Relaxed structures from a DFT study of an O vacancy holding one H in amorphous In-Zn oxide (In:Zn = 5:1)

They can include metastable forms and reference structures, such as a clean host or a free molecule. Learned potentials proposed many of the starting structures, and made any amorphous part.

A periodic cell (HIn60O101Zn12, charge +1), relaxed in HSE06:
174
Lattice="13.2382 0 0 0 13.2382 0 0 0 13.2382" pbc="T T T"
O 7.421 2.02 0.151
In 11.089 1.639 0.325
In 13.162 12.181 0.256
Zn 7.225 8.292 0.368
In 5.401 1.92 0.53
Zn 7.881 0.018 0.565
O 5.992 6.765 0.553
O 2.04 8.293 0.56
O 12.415 8.431 0.559
In 2.348 10.257 0.649
O 10.484 6.174 0.947
In 5.458 11.099 0.887
In 4.003 7.537 0.963
O 10.268 3.364 1.117
O 11.37 11.471 1.115
O 5.916 13.144 1.07
O 1.54 3.288 1.321
In 3.434 4.239 1.475
In 0.69 7.064 1.492
O 9.447 0.645 1.57
O 2.656 6.068 1.678
O 4.225 9.624 1.693
O 7.905 4.69 1.768
O 0.843 11.023 1.872
O 12.238 0.871 1.962
In 1.832 1.293 1.986
O 3.917 2.215 1.981
O 10.017 9.373 2.024
In 8.451 2.635 2.213
Zn 9.699 7.411 2.175
In 12.145 9.695 2.207
O 7.798 7.92 2.254
O 7.159 11.288 2.26
O 13.045 5.476 2.427
H 12.423 1.641 2.551
In 11.141 4.642 2.564
In 6.591 6.106 2.573
In 10.722 12.654 2.832
O 6.669 1.882 2.958
O 4.881 7.357 3.039
O 4.769 4.679 3.232
In 8.242 9.82 3.239
In 6.2 13.002 3.254
O 12.963 8.151 3.44
O 12.451 3.159 3.59
O 10.222 6.228 3.711
O 12.147 11.271 3.711
In 4.886 2.693 3.814
O 9.718 3.467 3.784
In 4.57 9.325 3.797
In 1.053 11.255 3.93
In 0.735 4.564 4.041
O 2.482 9.676 4.094
O 4.897 11.358 4.232
O 10.146 0.553 4.433
O 9.56 11.063 4.373
O 4.649 0.743 4.475
In 4.033 6.178 4.578
O 2.222 3.238 4.748
O 1.962 6.347 4.68
Zn 11.68 7.035 4.734
O 6.743 9.403 4.65
O 6.963 5.901 4.788
In 11.129 2.284 4.916
In 1.193 8.335 4.93
In 8.932 5.017 4.978
In 1.375 1.316 5.208
O 7.146 12.976 5.154
Zn 3.691 12.463 5.336
O 1.791 12.452 5.408
In 11.321 10.35 5.46
O 12.859 5.64 5.625
O 4.517 8.013 5.63
Zn 6.658 7.703 5.665
O 0.222 10.099 5.664
O 12.672 1.125 5.776
O 10.86 8.413 5.812
In 9.118 12.601 5.755
O 5.109 3.028 5.934
In 6.253 11.068 5.909
O 8 3.363 5.972
In 5.822 1.043 6.284
Zn 6.437 4.43 6.295
O 3.705 5.438 6.651
O 9.98 5.548 6.662
In 3.17 3.387 6.82
O 2.727 1.393 6.918
In 1.589 5.968 6.854
O 4.908 12.472 6.931
O 10.939 2.859 6.96
O 7.873 7.944 7.093
O 1.569 8.017 7.06
O 8.016 11.293 7.126
O 11.387 11.653 7.129
In 11.849 4.754 7.268
In 0.759 11.264 7.264
O 9.553 0.595 7.431
O 1.109 4.04 7.36
In 3.627 8.802 7.386
In 9.883 7.474 7.463
In 11.768 0.676 7.627
In 8.85 2.609 7.638
O 5.475 9.884 7.552
O 6.921 1.284 7.993
O 6.536 5.156 8.025
O 2.619 10.629 8.113
O 0.426 13.074 8.14
O 11.875 6.821 8.205
In 7.515 9.538 8.319
In 4.672 5.623 8.726
In 8.053 12.811 8.687
In 2.267 0.62 8.777
O 9.738 9.218 8.794
O 4.062 7.568 8.941
In 0.2 7.935 8.931
O 13.146 10.081 8.912
In 4.662 11.43 8.865
O 3.496 3.899 9.05
In 11.159 10.716 9.089
O 12.247 4.272 9.336
O 1.398 6.19 9.325
O 8.942 3.452 9.537
In 1.217 4.085 9.472
O 9.337 6.595 9.566
O 6.699 11.437 9.594
O 4.154 0.111 9.662
Zn 5.786 1.197 9.657
O 11.537 1.195 9.703
In 7.712 5.341 9.734
O 9.642 11.905 9.715
Zn 11.231 5.924 9.987
O 1.467 2.077 10.051
O 7.079 8.816 10.227
In 1.855 10.451 10.333
O 3.962 10.169 10.442
O 7.775 0.633 10.531
O 5.882 2.92 10.469
O 5.836 6.111 10.507
O 1.608 12.605 10.507
In 10.949 3.135 10.551
In 5.047 8.279 10.67
In 9.756 8.331 10.714
O 1.11 8.517 10.742
In 0.005 0.909 10.987
O 11.687 7.537 11.029
In 3.948 3.332 11.135
In 9.849 13.232 11.198
In 7.762 2.566 11.349
In 1.966 6.707 11.42
O 11.077 10.115 11.361
In 7.401 10.59 11.36
O 2.149 4.452 11.468
O 10.727 4.915 11.697
O 7.74 4.682 11.835
O 9.792 1.956 11.899
O 3.839 7.277 12.043
Zn 12.783 9.147 11.96
In 3.003 13.127 11.959
O 4.052 1.562 12.215
O 12.541 2.629 12.161
O 11.77 13.214 12.247
O 0.864 10.694 12.323
Zn 5.924 5.447 12.359
O 8.758 8.883 12.457
O 8.662 11.872 12.549
Zn 11.706 6.569 12.732
O 0.387 6.03 12.775
O 6.162 9.747 12.76
In 0.644 3.983 12.895
O 4.755 4.026 13.076
O 1.323 0.468 13.216
In 9.222 4.838 13.235
In 10.051 10.338 13.222
O 3.65 11.681 13.209

A periodic cell (HIn60O101Zn12, charge +1), relaxed in r2SCAN:
174
Lattice="13.2382 0 0 0 13.2382 0 0 0 13.2382" pbc="T T T"
O 3.635 11.714 0.007
O 7.499 2.021 0.16
In 11.079 1.597 0.304
In 13.124 12.275 0.324
Zn 7.237 8.258 0.353
In 5.485 1.94 0.488
O 2.034 8.283 0.496
O 12.385 8.437 0.533
O 6 6.742 0.555
In 2.32 10.267 0.635
Zn 7.894 13.204 0.598
In 5.464 11.084 0.849
O 10.527 6.177 0.94
In 4.003 7.534 0.971
O 5.918 13.153 1.048
O 10.309 3.353 1.107
O 11.342 11.393 1.11
O 1.487 3.244 1.349
In 3.366 4.245 1.466
In 0.662 7.089 1.483
O 9.435 0.645 1.589
O 12.303 0.641 1.749
O 2.615 6.081 1.705
O 4.221 9.614 1.676
O 7.958 4.689 1.811
H 3.217 1.576 1.907
O 0.854 11.054 1.897
O 3.956 2.196 1.983
O 10.02 9.33 2.075
In 8.483 2.616 2.221
Zn 9.687 7.396 2.155
In 12.143 9.697 2.218
O 7.177 11.293 2.218
O 7.784 7.905 2.253
In 11.174 4.665 2.531
O 13.073 5.485 2.46
In 0.695 1.68 2.568
In 6.591 6.092 2.565
In 10.752 12.65 2.799
O 6.614 1.931 2.901
O 4.871 7.342 3.036
O 4.735 4.664 3.186
In 8.25 9.814 3.233
In 6.181 13.021 3.232
O 12.995 8.15 3.426
O 12.597 3.145 3.574
O 10.226 6.237 3.7
O 12.147 11.282 3.733
O 9.812 3.47 3.771
In 4.577 9.324 3.786
In 4.878 2.734 3.894
In 1.048 11.251 3.963
In 0.804 4.664 4.117
O 2.499 9.681 4.126
O 4.911 11.38 4.187
O 10.158 0.58 4.392
O 9.55 11.086 4.366
O 4.602 0.766 4.471
In 4.067 6.171 4.612
O 6.735 9.4 4.633
O 1.996 6.378 4.746
Zn 11.693 7.06 4.698
O 2.322 3.296 4.771
O 6.927 5.894 4.791
In 11.187 2.28 4.892
In 8.94 5.018 4.94
In 1.192 8.342 4.975
O 7.126 13.02 5.135
In 1.44 1.313 5.332
Zn 3.703 12.427 5.319
In 11.296 10.368 5.483
O 1.821 12.427 5.455
O 12.849 5.679 5.615
O 4.546 8.016 5.636
Zn 6.637 7.709 5.671
O 0.202 10.095 5.687
In 9.108 12.647 5.721
O 12.69 1.117 5.778
O 10.83 8.411 5.765
O 7.994 3.343 5.897
In 6.265 11.071 5.891
O 5.133 3.066 5.984
In 5.784 1.053 6.309
Zn 6.476 4.459 6.302
O 3.733 5.491 6.708
O 9.947 5.499 6.674
O 2.833 1.412 6.946
O 10.957 2.85 6.948
In 3.197 3.437 6.866
O 4.907 12.46 6.917
In 1.606 6.018 6.974
O 7.863 7.925 7.08
O 1.573 8.067 7.107
O 8.035 11.308 7.088
O 11.416 11.67 7.166
In 11.862 4.747 7.252
In 0.762 11.257 7.299
O 9.547 0.606 7.427
O 1.102 4.048 7.354
In 9.885 7.454 7.43
In 3.643 8.802 7.403
O 5.498 9.879 7.542
In 11.774 0.681 7.634
In 8.852 2.64 7.601
O 6.924 1.331 7.995
O 6.558 5.134 8.042
O 2.648 10.63 8.128
O 0.468 13.124 8.083
O 11.882 6.793 8.159
In 7.551 9.553 8.295
O 9.77 9.205 8.736
In 8.034 12.83 8.659
In 2.31 0.611 8.785
In 4.703 5.652 8.763
In 4.656 11.434 8.864
O 4.081 7.598 8.996
In 0.119 7.933 9.037
O 13.152 10.087 8.954
O 3.493 3.927 9.072
In 11.153 10.728 9.121
O 12.256 4.262 9.333
O 1.392 6.19 9.332
O 8.952 3.448 9.528
In 1.207 4.071 9.496
O 9.358 6.583 9.53
O 6.689 11.43 9.546
O 4.212 0.138 9.662
Zn 5.807 1.224 9.677
O 11.542 1.156 9.707
In 7.739 5.331 9.747
O 9.537 11.828 9.738
Zn 11.222 5.907 9.957
O 1.509 2.074 10.068
O 7.21 8.822 10.235
In 1.89 10.429 10.346
O 1.691 12.536 10.401
O 7.733 0.62 10.538
O 5.886 2.96 10.487
In 10.964 3.12 10.547
O 5.889 6.156 10.526
O 4.016 10.17 10.483
In 5.116 8.305 10.725
In 9.717 8.327 10.682
O 1.13 8.518 10.796
O 11.731 7.553 10.934
In 0.034 0.863 11.028
In 3.922 3.3 11.139
In 9.835 13.216 11.175
In 7.783 2.571 11.341
O 11.046 10.091 11.334
In 7.418 10.643 11.322
O 2.156 4.455 11.512
In 1.985 6.715 11.468
O 10.722 4.948 11.676
O 9.78 1.962 11.879
O 7.73 4.683 11.856
Zn 12.785 9.21 11.971
In 2.969 13.138 11.957
O 12.496 2.643 12.133
O 3.892 7.221 12.063
O 4.09 1.545 12.232
O 11.681 13.157 12.207
O 0.832 10.736 12.341
Zn 5.901 5.441 12.353
O 8.813 8.755 12.522
O 8.651 11.846 12.571
Zn 11.699 6.609 12.677
O 6.168 9.708 12.704
O 0.364 6.029 12.779
O 1.169 0.529 12.867
In 0.605 3.969 12.894
O 4.757 4.008 13.129
In 9.239 4.838 13.235
In 10.039 10.279 13.228

A periodic cell (HIn60O101Zn12, charge +1), relaxed in HSE06:
174
Lattice="13.2382 0 0 0 13.2382 0 0 0 13.2382" pbc="T T T"
O 3.614 11.715 0.028
O 7.459 2.004 0.143
In 11.097 1.618 0.282
In 13.102 12.265 0.291
In 5.441 1.901 0.382
Zn 7.202 8.273 0.366
O 5.973 6.735 0.555
O 2.037 8.304 0.605
O 12.412 8.415 0.563
Zn 7.881 13.199 0.63
In 2.307 10.276 0.67
O 10.504 6.165 0.942
In 5.435 11.111 0.901
In 3.991 7.535 0.973
O 10.312 3.357 1.106
O 11.338 11.391 1.099
O 5.894 13.168 1.084
O 1.522 3.216 1.329
In 3.389 4.217 1.498
In 0.677 7.064 1.498
O 9.459 0.653 1.559
O 12.317 0.658 1.718
O 2.638 6.05 1.674
O 4.222 9.622 1.701
O 7.934 4.684 1.786
O 0.841 11.087 1.894
O 4.054 2.204 2.007
O 10.005 9.34 2.045
H 3.343 1.557 2.073
In 8.512 2.625 2.204
Zn 9.683 7.398 2.162
O 7.781 7.914 2.248
In 12.133 9.69 2.209
O 7.199 11.328 2.222
In 11.169 4.669 2.538
O 13.07 5.485 2.483
In 0.7 1.693 2.574
In 6.596 6.106 2.565
In 10.798 12.686 2.772
O 6.758 1.884 3.003
O 4.869 7.34 3.04
O 4.752 4.657 3.213
In 8.249 9.835 3.228
In 6.213 13.018 3.257
O 12.974 8.165 3.449
O 12.566 3.15 3.572
O 10.231 6.24 3.701
O 12.136 11.27 3.716
O 9.805 3.485 3.771
In 4.566 9.324 3.795
In 5.062 2.741 3.881
In 1.038 11.247 3.954
O 2.487 9.682 4.122
In 0.759 4.663 4.156
O 4.926 11.374 4.184
O 10.187 0.559 4.382
O 9.543 11.058 4.399
O 4.65 0.787 4.454
In 4.052 6.179 4.599
O 6.738 9.41 4.622
O 1.988 6.384 4.737
Zn 11.668 7.075 4.731
O 2.232 3.303 4.803
O 6.957 5.902 4.78
In 11.17 2.283 4.899
In 8.953 5.027 4.954
In 1.188 8.348 4.965
O 7.132 12.997 5.159
In 1.41 1.312 5.338
Zn 3.712 12.449 5.284
O 1.827 12.442 5.401
In 11.306 10.379 5.478
O 4.537 8.022 5.629
O 12.849 5.699 5.652
Zn 6.662 7.717 5.658
O 0.212 10.108 5.679
In 9.111 12.641 5.709
O 12.672 1.155 5.813
O 10.849 8.439 5.814
O 8.015 3.381 5.929
In 6.272 11.064 5.896
O 5.152 3.047 5.981
In 5.78 1.026 6.322
Zn 6.482 4.46 6.323
O 3.743 5.468 6.673
O 9.957 5.584 6.654
In 3.191 3.422 6.821
O 2.814 1.411 6.935
O 10.926 2.917 6.913
O 4.903 12.443 6.897
In 1.631 6.007 6.951
O 1.569 8.047 7.092
O 7.863 7.968 7.089
O 8.03 11.309 7.105
O 11.428 11.655 7.161
In 11.825 4.792 7.264
In 0.781 11.235 7.297
O 9.572 0.614 7.389
O 1.127 4.062 7.355
In 3.647 8.799 7.39
In 9.871 7.503 7.458
O 5.491 9.885 7.544
In 11.787 0.648 7.639
In 8.866 2.627 7.603
O 6.948 1.3 7.98
O 6.562 5.16 8.054
O 2.65 10.596 8.114
O 0.495 13.094 8.056
O 11.855 6.839 8.205
In 7.519 9.559 8.327
In 4.696 5.62 8.747
In 8.075 12.819 8.657
In 2.317 0.601 8.774
O 9.729 9.235 8.799
O 4.06 7.556 8.947
O 13.149 10.072 8.94
In 4.674 11.422 8.863
O 3.503 3.911 9.048
In 0.161 7.936 8.986
In 11.166 10.72 9.112
O 12.248 4.292 9.321
O 1.384 6.181 9.326
O 8.942 3.459 9.517
In 1.197 4.058 9.464
O 4.227 0.119 9.597
O 9.334 6.611 9.566
O 6.732 11.421 9.572
Zn 5.83 1.196 9.665
O 11.623 1.241 9.662
O 9.672 11.957 9.681
In 7.726 5.35 9.761
O 1.518 2.067 10.044
Zn 11.216 5.926 9.978
O 7.072 8.801 10.231
In 1.895 10.414 10.349
O 1.71 12.513 10.384
O 7.754 0.628 10.52
O 5.872 2.907 10.525
In 10.966 3.129 10.529
O 5.836 6.101 10.533
O 4.007 10.151 10.456
In 5.045 8.256 10.681
In 9.762 8.333 10.715
O 1.123 8.506 10.776
In 0.024 0.893 11.01
O 11.716 7.542 11.004
In 3.899 3.278 11.101
In 9.782 13.203 11.237
In 7.791 2.571 11.328
In 1.96 6.684 11.43
O 11.044 10.092 11.356
In 7.355 10.569 11.361
O 2.143 4.438 11.466
O 10.709 4.93 11.675
O 9.786 1.971 11.863
O 7.733 4.676 11.852
Zn 12.787 9.186 11.986
In 2.915 13.104 11.975
O 12.506 2.665 12.132
O 3.826 7.26 12.058
O 4.028 1.515 12.181
O 11.665 13.177 12.187
O 0.845 10.721 12.347
Zn 5.897 5.403 12.371
O 8.744 8.839 12.465
O 8.614 11.838 12.555
Zn 11.718 6.565 12.708
O 1.126 0.514 12.826
O 0.391 6.003 12.793
O 6.141 9.742 12.785
In 0.651 3.946 12.885
O 4.719 3.97 13.11
In 9.238 4.826 13.229
In 10.015 10.303 13.223

A periodic cell (HIn60O101Zn12, charge +1), relaxed in r2SCAN:
174
Lattice="13.2382 0 0 0 13.2382 0 0 0 13.2382" pbc="T T T"
In 10.162 10.17 0.021
O 7.406 1.967 0.194
In 13.086 12.135 0.223
In 11.155 1.61 0.285
Zn 7.298 8.216 0.374
O 12 8.916 0.368
O 6.053 6.703 0.531
In 5.331 1.928 0.687
O 1.845 8.37 0.661
In 2.34 10.304 0.655
Zn 7.918 13.176 0.651
O 1.142 3.554 0.918
In 5.529 11.056 0.863
O 2.663 6.125 1.02
O 10.46 6.227 1.016
In 4.141 7.626 0.957
O 5.897 13.113 1.038
O 10.37 3.369 1.077
O 11.286 11.502 1.161
In 1.354 1.589 1.275
In 3.172 4.226 1.412
O 9.527 0.716 1.541
O 12.63 0.705 1.644
O 7.946 4.691 1.71
O 4.234 9.64 1.699
In 0.821 6.987 1.805
O 3.377 2.113 1.937
O 0.881 11.161 1.884
In 8.346 2.637 2.146
O 10.011 9.308 2.199
O 7.242 11.345 2.241
Zn 9.605 7.372 2.312
O 7.722 7.899 2.299
In 12.103 9.782 2.277
In 11.119 4.617 2.596
In 6.545 6.012 2.554
O 6.329 2 2.738
In 10.983 12.865 2.757
O 12.86 5.756 2.897
H 2.202 4.53 3.036
O 4.799 7.313 2.996
O 4.682 4.63 3.163
In 6.117 13.067 3.222
In 8.257 9.838 3.277
O 13.133 8.323 3.371
O 12.411 3.211 3.622
O 9.629 3.426 3.739
O 10.185 6.2 3.788
In 4.596 9.305 3.804
O 12.132 11.353 3.776
In 4.32 2.664 3.852
In 1.039 11.286 3.963
In 0.789 4.404 4.125
O 2.549 9.777 4.174
O 4.929 11.371 4.162
O 10.096 0.559 4.335
O 4.567 0.72 4.462
In 4.051 6.124 4.6
Zn 11.868 6.915 4.568
O 6.714 9.387 4.63
O 9.527 10.899 4.633
O 1.977 6.444 4.669
O 6.893 5.881 4.78
In 11.077 2.294 4.888
O 2.281 2.905 4.913
In 8.892 4.995 4.985
In 1.253 8.418 5.007
O 7.083 13.062 5.111
Zn 3.682 12.393 5.281
O 1.822 12.616 5.281
In 11.348 10.328 5.538
O 4.569 7.968 5.613
O 12.55 1.021 5.69
O 12.938 5.513 5.728
Zn 6.657 7.69 5.665
O 0.264 10.183 5.702
In 9.043 12.632 5.663
O 11.141 8.298 5.775
O 5.1 3.072 5.865
In 6.259 11.074 5.87
In 1.311 1.321 5.954
O 7.953 3.35 5.953
In 5.68 1.071 6.303
Zn 6.4 4.449 6.276
O 3.717 5.448 6.679
O 9.93 5.477 6.709
In 1.572 5.885 6.814
O 4.901 12.406 6.907
O 10.916 2.822 6.97
In 3.316 3.391 6.977
O 7.95 7.928 7.02
O 3.198 1.334 7.124
O 1.629 8.052 7.057
O 7.994 11.327 7.094
O 1.218 3.715 7.335
In 11.802 4.733 7.325
O 11.63 11.648 7.27
O 9.515 0.564 7.374
In 9.977 7.453 7.386
In 3.659 8.776 7.363
In 0.755 11.31 7.363
O 5.526 9.834 7.516
In 11.719 0.656 7.589
In 8.8 2.593 7.616
O 0.694 0.121 7.822
O 6.863 1.308 7.996
O 6.485 5.112 8.048
O 2.661 10.635 8.107
O 11.863 6.79 8.282
In 7.585 9.541 8.254
O 9.797 9.19 8.691
In 8.006 12.821 8.661
In 4.655 5.688 8.824
In 4.699 11.389 8.83
In 2.459 0.639 8.895
O 1.405 6.092 8.888
In 0.297 7.87 8.885
O 4.157 7.655 8.992
O 0.004 10.059 8.997
O 3.529 3.947 9.176
In 11.182 10.696 9.162
O 12.279 4.224 9.35
O 8.947 3.384 9.542
In 1.25 4.088 9.454
O 11.662 1.104 9.63
O 9.37 6.483 9.591
O 6.719 11.364 9.563
Zn 5.839 1.236 9.735
In 7.705 5.284 9.728
O 9.568 11.878 9.677
O 4.294 0.043 9.834
Zn 11.278 5.911 10.089
O 1.677 2.102 10.193
O 7.294 8.795 10.215
In 1.915 10.338 10.32
O 1.662 12.523 10.358
In 10.953 3.002 10.464
O 4.028 10.213 10.47
O 7.709 0.585 10.554
O 5.842 2.942 10.593
O 5.868 6.138 10.595
In 9.62 8.296 10.634
In 5.178 8.345 10.72
O 1.125 8.367 10.778
In 0.116 0.827 10.974
O 11.575 7.565 11.088
In 3.809 3.305 11.231
O 11.027 10.176 11.242
In 9.824 13.114 11.246
In 7.48 10.616 11.35
In 7.757 2.515 11.418
O 1.896 4.717 11.463
O 7.826 4.653 11.843
O 11.043 4.768 11.773
Zn 12.752 9.237 11.774
In 3.184 13.014 11.814
O 9.792 1.886 11.865
O 12.532 2.484 12.046
In 1.96 6.873 12.061
O 3.875 7.605 12.121
O 11.758 13.121 12.147
O 0.886 10.677 12.269
O 3.957 1.563 12.357
Zn 5.978 5.331 12.396
O 8.827 8.763 12.524
In 0.041 4.311 12.567
O 8.698 11.805 12.614
O 6.208 9.675 12.709
O 1.329 0.34 12.871
Zn 11.578 7.07 12.962
O 4.687 4.003 13.142
O 0.14 6.3 13.091
In 9.357 4.842 13.191
O 3.706 11.643 13.193

A periodic cell (HIn60O101Zn12, charge +1), relaxed in HSE06:
174
Lattice="13.2382 0 0 0 13.2382 0 0 0 13.2382" pbc="T T T"
In 10.143 10.151 0.028
O 7.4 1.931 0.18
In 13.073 12.136 0.197
In 11.155 1.623 0.27
Zn 7.279 8.218 0.411
O 11.97 8.92 0.356
O 6.04 6.691 0.555
In 2.31 10.28 0.641
In 5.336 1.92 0.694
O 1.832 8.349 0.669
Zn 7.904 13.13 0.696
O 1.167 3.534 0.905
In 5.476 11.07 0.917
O 10.435 6.221 1.012
In 4.143 7.625 0.971
O 10.366 3.367 1.085
O 2.679 6.123 1.063
O 11.278 11.5 1.133
O 5.852 13.104 1.069
In 1.361 1.579 1.282
In 3.172 4.217 1.418
O 9.539 0.711 1.519
O 12.63 0.711 1.623
O 7.928 4.691 1.696
O 4.197 9.636 1.72
In 0.84 6.962 1.838
O 0.846 11.127 1.848
O 3.374 2.119 1.95
In 8.343 2.648 2.126
O 10.006 9.318 2.199
O 7.274 11.386 2.231
Zn 9.603 7.373 2.32
O 7.724 7.907 2.323
In 12.108 9.778 2.253
In 11.103 4.614 2.61
In 6.553 6.016 2.571
O 6.362 1.999 2.711
In 11.003 12.874 2.721
O 12.842 5.761 2.908
H 2.168 4.548 3.049
O 4.809 7.32 3.01
O 4.656 4.627 3.195
In 6.146 13.098 3.231
In 8.258 9.865 3.276
O 13.152 8.342 3.365
O 12.387 3.226 3.648
O 9.612 3.421 3.74
O 12.126 11.341 3.744
O 10.183 6.193 3.791
In 4.589 9.314 3.819
In 4.274 2.677 3.885
In 1.035 11.3 3.921
In 0.765 4.406 4.141
O 4.962 11.379 4.135
O 2.557 9.814 4.199
O 10.149 0.529 4.328
O 4.639 0.76 4.463
In 4.029 6.142 4.598
Zn 11.859 6.911 4.587
O 6.715 9.411 4.625
O 1.971 6.482 4.675
O 9.521 10.883 4.663
O 6.916 5.884 4.777
O 1.901 12.84 4.848
In 11.063 2.29 4.902
O 2.271 2.924 4.929
In 8.901 4.989 4.999
In 1.26 8.451 5.005
O 7.096 13.056 5.116
Zn 3.693 12.428 5.202
In 11.368 10.35 5.514
Zn 6.678 7.702 5.645
O 4.562 7.984 5.615
In 9.046 12.632 5.646
O 12.946 5.522 5.746
O 0.301 10.25 5.684
O 12.551 1.075 5.753
O 11.175 8.334 5.789
In 1.323 1.285 5.908
O 5.091 3.056 5.902
In 6.256 11.086 5.872
O 7.963 3.372 5.982
In 5.691 1.06 6.315
Zn 6.395 4.441 6.285
O 3.715 5.44 6.663
O 9.944 5.554 6.684
In 1.581 5.9 6.813
O 10.883 2.889 6.938
O 4.866 12.398 6.881
In 3.294 3.386 6.976
O 7.956 7.972 7.017
O 3.159 1.336 7.12
O 1.614 8.071 7.051
O 7.98 11.336 7.107
O 9.546 0.58 7.319
In 11.779 4.769 7.329
O 11.648 11.603 7.276
O 1.239 3.761 7.351
In 9.977 7.507 7.377
In 3.655 8.765 7.371
O 5.513 9.848 7.522
In 0.717 11.197 7.452
In 11.735 0.605 7.598
In 8.822 2.587 7.614
O 0.765 0.005 7.731
O 6.884 1.262 7.991
O 6.5 5.117 8.06
O 2.648 10.587 8.149
O 11.832 6.832 8.3
In 7.552 9.543 8.276
O 9.74 9.209 8.738
In 8.062 12.814 8.662
In 4.669 5.654 8.814
In 4.723 11.377 8.836
In 2.446 0.604 8.877
O 1.396 6.098 8.875
In 0.294 7.847 8.904
O 4.16 7.609 8.959
O 13.199 10.012 9.052
O 3.536 3.946 9.193
In 11.159 10.677 9.172
O 12.274 4.265 9.343
O 8.958 3.376 9.534
In 1.252 4.097 9.451
O 11.823 1.219 9.563
O 9.339 6.487 9.635
O 6.778 11.353 9.587
O 9.779 12.11 9.576
Zn 5.863 1.187 9.736
In 7.702 5.266 9.746
O 4.288 0.01 9.817
Zn 11.253 5.915 10.1
O 1.704 2.092 10.172
O 7.206 8.773 10.225
In 10.976 3.002 10.447
In 1.946 10.317 10.353
O 1.668 12.512 10.367
O 7.728 0.568 10.55
O 4.054 10.173 10.451
O 5.854 2.895 10.594
O 5.848 6.093 10.603
In 5.137 8.276 10.692
In 9.616 8.286 10.658
O 1.135 8.356 10.785
In 0.138 0.854 10.984
O 11.561 7.564 11.113
In 3.837 3.272 11.217
O 10.957 10.168 11.239
In 9.782 13.083 11.317
In 7.768 2.491 11.417
In 7.399 10.545 11.403
O 1.868 4.734 11.452
O 9.812 1.877 11.838
O 7.833 4.623 11.849
O 11.043 4.749 11.776
Zn 12.722 9.238 11.758
In 3.175 13.014 11.819
O 12.541 2.492 12.06
In 1.947 6.873 12.086
O 3.861 7.601 12.138
O 11.764 13.135 12.122
O 0.867 10.666 12.254
O 3.972 1.543 12.355
Zn 5.986 5.312 12.421
O 8.779 8.787 12.508
In 0.062 4.306 12.572
O 8.662 11.769 12.6
O 6.185 9.687 12.811
O 1.331 0.336 12.882
Zn 11.595 7.054 12.985
O 4.669 3.98 13.135
O 0.15 6.28 13.127
In 9.366 4.829 13.184
O 3.678 11.599 13.156
